Relaxed crystal structures

Au(SeO3)Cl (P-1), relaxed in r2SCAN+rVV10:
{"group": "P-1", "cell": {"a": 4.171, "b": 9.725, "c": 10.543, "alpha": 80.26, "beta": 87.64, "gamma": 86.94}, "sites": [["Au", "1a", 0, 0, 0], ["Au", "1b", 0, 0, 0.5], ["Au", "2i", 0.003, 0.5801, 0.1863], ["Se", "2i", 0.2213, 0.7134, 0.8982], ["Se", "2i", 0.3072, 0.1337, 0.7263], ["Cl", "2i", 0.272, 0.1992, 0.432], ["Cl", "2i", 0.3569, 0.497, 0.6541], ["O", "2i", 0.0288, 0.7628, 0.2456], ["O", "2i", 0.0864, 0.0044, 0.6831], ["O", "2i", 0.0696, 0.3982, 0.126], ["O", "2i", 0.0885, 0.1706, 0.0699], ["O", "2i", 0.3448, 0.6468, 0.0501], ["O", "2i", 0.3766, 0.0459, 0.8788]]}

Au(TeO3)Br (P-1), relaxed in r2SCAN+rVV10:
{"group": "P-1", "cell": {"a": 4.168, "b": 10.063, "c": 10.988, "alpha": 81.8, "beta": 85.91, "gamma": 88.26}, "sites": [["Au", "1a", 0, 0, 0], ["Au", "1b", 0, 0, 0.5], ["Au", "2i", 0.0077, 0.5831, 0.1789], ["Te", "2i", 0.2691, 0.7174, 0.8925], ["Te", "2i", 0.3481, 0.1341, 0.7257], ["Br", "2i", 0.2501, 0.2163, 0.4355], ["Br", "2i", 0.3775, 0.4872, 0.6521], ["O", "2i", 0.0205, 0.7666, 0.2259], ["O", "2i", 0.079, 0.0043, 0.6761], ["O", "2i", 0.0616, 0.4016, 0.1293], ["O", "2i", 0.0813, 0.1724, 0.0589], ["O", "2i", 0.3709, 0.641, 0.0519], ["O", "2i", 0.3842, 0.0274, 0.8803]]}

Au(SO3)Br (P-1), relaxed in r2SCAN+rVV10:
{"group": "P-1", "cell": {"a": 4.282, "b": 9.592, "c": 10.449, "alpha": 82.73, "beta": 90.74, "gamma": 85.74}, "sites": [["Au", "1a", 0, 0, 0], ["Au", "1b", 0, 0, 0.5], ["Au", "2i", -0.0054, 0.5841, 0.1855], ["S", "2i", 0.1703, 0.7074, 0.9074], ["S", "2i", 0.2744, 0.1221, 0.7389], ["Br", "2i", 0.3032, 0.2004, 0.429], ["Br", "2i", 0.3526, 0.4995, 0.648], ["O", "2i", 0.0134, 0.7702, 0.2503], ["O", "2i", 0.0963, 0.0051, 0.6873], ["O", "2i", 0.0743, 0.3979, 0.1207], ["O", "2i", 0.0914, 0.1733, 0.0765], ["O", "2i", 0.3034, 0.6554, 0.0434], ["O", "2i", 0.3513, 0.0533, 0.8781]]}

Ag(TeO3)Cl (P-1), relaxed in r2SCAN+rVV10:
{"group": "P-1", "cell": {"a": 3.981, "b": 10.022, "c": 10.894, "alpha": 75.71, "beta": 89.85, "gamma": 88.43}, "sites": [["Ag", "1a", 0, 0, 0], ["Ag", "1b", 0, 0, 0.5], ["Ag", "2i", 0.0326, 0.5657, 0.1841], ["Te", "2i", 0.2857, 0.7269, 0.8943], ["Te", "2i", 0.3051, 0.1622, 0.7157], ["Cl", "2i", 0.331, 0.1871, 0.4204], ["Cl", "2i", 0.335, 0.5137, 0.653], ["O", "2i", 0.0696, 0.7438, 0.2335], ["O", "2i", 0.0013, 0.0365, 0.6719], ["O", "2i", 0.0629, 0.3894, 0.1321], ["O", "2i", 0.0762, 0.1723, 0.0534], ["O", "2i", 0.4086, 0.6299, 0.0596], ["O", "2i", 0.3851, 0.0435, 0.8767]]}

Ag(SeO3)Br (P-1), relaxed in r2SCAN+rVV10:
{"group": "P-1", "cell": {"a": 4.061, "b": 9.901, "c": 10.735, "alpha": 80.31, "beta": 90.71, "gamma": 87.66}, "sites": [["Ag", "1a", 0, 0, 0], ["Ag", "1b", 0, 0, 0.5], ["Ag", "2i", -0.0008, 0.5795, 0.1806], ["Se", "2i", 0.2332, 0.7143, 0.905], ["Se", "2i", 0.2978, 0.1334, 0.7338], ["Br", "2i", 0.3304, 0.2014, 0.431], ["Br", "2i", 0.3677, 0.502, 0.6488], ["O", "2i", 0.0311, 0.761, 0.2385], ["O", "2i", 0.0532, 0.0141, 0.6845], ["O", "2i", 0.0616, 0.3961, 0.1265], ["O", "2i", 0.0807, 0.1745, 0.0634], ["O", "2i", 0.3642, 0.6433, 0.054], ["O", "2i", 0.3815, 0.0448, 0.8823]]}

Ag(SeO3)Cl (P-1), relaxed in r2SCAN+rVV10:
{"group": "P-1", "cell": {"a": 4.017, "b": 9.824, "c": 10.579, "alpha": 77.74, "beta": 90.69, "gamma": 87.45}, "sites": [["Ag", "1a", 0, 0, 0], ["Ag", "1b", 0, 0, 0.5], ["Ag", "2i", 0.0106, 0.5718, 0.1862], ["Se", "2i", 0.2329, 0.7172, 0.9022], ["Se", "2i", 0.2866, 0.145, 0.7258], ["Cl", "2i", 0.3237, 0.1882, 0.4274], ["Cl", "2i", 0.3537, 0.5093, 0.6542], ["O", "2i", 0.0482, 0.7515, 0.2449], ["O", "2i", 0.0371, 0.0228, 0.6828], ["O", "2i", 0.0674, 0.392, 0.1278], ["O", "2i", 0.084, 0.172, 0.0647], ["O", "2i", 0.3698, 0.6402, 0.0552], ["O", "2i", 0.3819, 0.0519, 0.8786]]}

Au(TeO3)Cl (P-1), relaxed in r2SCAN+rVV10:
{"group": "P-1", "cell": {"a": 4.121, "b": 9.961, "c": 10.817, "alpha": 79.67, "beta": 84.57, "gamma": 88.69}, "sites": [["Au", "1a", 0, 0, 0], ["Au", "1b", 0, 0, 0.5], ["Au", "2i", 0.0031, 0.5788, 0.1844], ["Te", "2i", 0.2857, 0.7205, 0.8901], ["Te", "2i", 0.3543, 0.1427, 0.7165], ["Cl", "2i", 0.2119, 0.2143, 0.4358], ["Cl", "2i", 0.3848, 0.4907, 0.654], ["O", "2i", 0.0232, 0.7615, 0.2334], ["O", "2i", 0.0894, 0.0038, 0.6766], ["O", "2i", 0.0493, 0.3985, 0.1329], ["O", "2i", 0.0736, 0.1728, 0.0588], ["O", "2i", 0.3766, 0.6384, 0.0542], ["O", "2i", 0.3954, 0.0357, 0.8771]]}

Au(SeO3)Br (P-1), relaxed in r2SCAN+rVV10:
{"group": "P-1", "cell": {"a": 4.237, "b": 9.807, "c": 10.668, "alpha": 82.11, "beta": 88.75, "gamma": 86.97}, "sites": [["Au", "1a", 0, 0, 0], ["Au", "1b", 0, 0, 0.5], ["Au", "2i", 0.007, 0.5844, 0.1813], ["Se", "2i", 0.2099, 0.7118, 0.899], ["Se", "2i", 0.3024, 0.1278, 0.7336], ["Br", "2i", 0.2906, 0.206, 0.4327], ["Br", "2i", 0.3553, 0.4938, 0.6514], ["O", "2i", 0.0274, 0.7686, 0.2384], ["O", "2i", 0.0841, 0.0028, 0.6829], ["O", "2i", 0.0775, 0.4006, 0.1238], ["O", "2i", 0.0918, 0.171, 0.0701], ["O", "2i", 0.3398, 0.6496, 0.0474], ["O", "2i", 0.3684, 0.0402, 0.8821]]}

Au(SO3)Cl (P-1), relaxed in r2SCAN+rVV10:
{"group": "P-1", "cell": {"a": 4.195, "b": 9.524, "c": 10.337, "alpha": 81.3, "beta": 89.52, "gamma": 85.14}, "sites": [["Au", "1a", 0, 0, 0], ["Au", "1b", 0, 0, 0.5], ["Au", "2i", -0.0089, 0.5807, 0.1898], ["S", "2i", 0.1783, 0.7078, 0.9068], ["S", "2i", 0.2807, 0.1253, 0.7329], ["Cl", "2i", 0.2809, 0.1933, 0.4294], ["Cl", "2i", 0.3506, 0.4997, 0.6507], ["O", "2i", 0.0137, 0.7653, 0.2563], ["O", "2i", 0.0984, 0.0062, 0.6871], ["O", "2i", 0.0693, 0.3961, 0.1221], ["O", "2i", 0.0914, 0.1721, 0.0766], ["O", "2i", 0.3075, 0.6523, 0.0455], ["O", "2i", 0.3599, 0.056, 0.8748]]}
